Relaxed crystal structures

ZnGaSnSb3 (Imm2), relaxed in r2SCAN+rVV10:
{"group": "Imm2", "cell": {"a": 4.409, "b": 4.43, "c": 18.604}, "sites": [["Zn", "2a", 0, 0, 0], ["Ga", "2a", 0, 0, 0.3469], ["Sn", "2a", 0, 0, 0.6698], ["Sb", "2b", 0, 0.5, 0.265], ["Sb", "2b", 0, 0.5, 0.5769], ["Sb", "2b", 0, 0.5, 0.9253]]}

CdIn2SnAs4 (I-42m), relaxed in r2SCAN+rVV10:
{"group": "I-42m", "cell": {"a": 6.101, "c": 12.059}, "sites": [["Cd", "2a", 0, 0, 0], ["In", "4d", 0, 0.5, 0.25], ["Sn", "2b", 0, 0, 0.5], ["As", "8i", 0.248, 0.248, 0.3757]]}

BaSnSb2 (P21/m), relaxed in r2SCAN+rVV10:
{"group": "P2_1/m", "cell": {"a": 4.86, "b": 4.43, "c": 12.842, "beta": 97.15}, "sites": [["Ba", "2e", 0.3672, 0.25, 0.2131], ["Sn", "2e", 0.709, 0.25, 0.4694], ["Sb", "2e", -0.0784, 0.75, 0.3377], ["Sb", "2e", 0.8076, 0.25, 0.009]]}

ZnGaSnSb3 (C2221), relaxed in r2SCAN+rVV10:
{"group": "C222_1", "cell": {"a": 6.207, "b": 18.729, "c": 6.229}, "sites": [["Ga", "4b", 0, 0.2499, 0.25], ["Zn", "4b", 0, 0.9148, 0.25], ["Sn", "4b", 0, 0.5846, 0.25], ["Sb", "4a", 0.7784, 0, 0], ["Sb", "8c", 0.2367, 0.83, 0.0131]]}
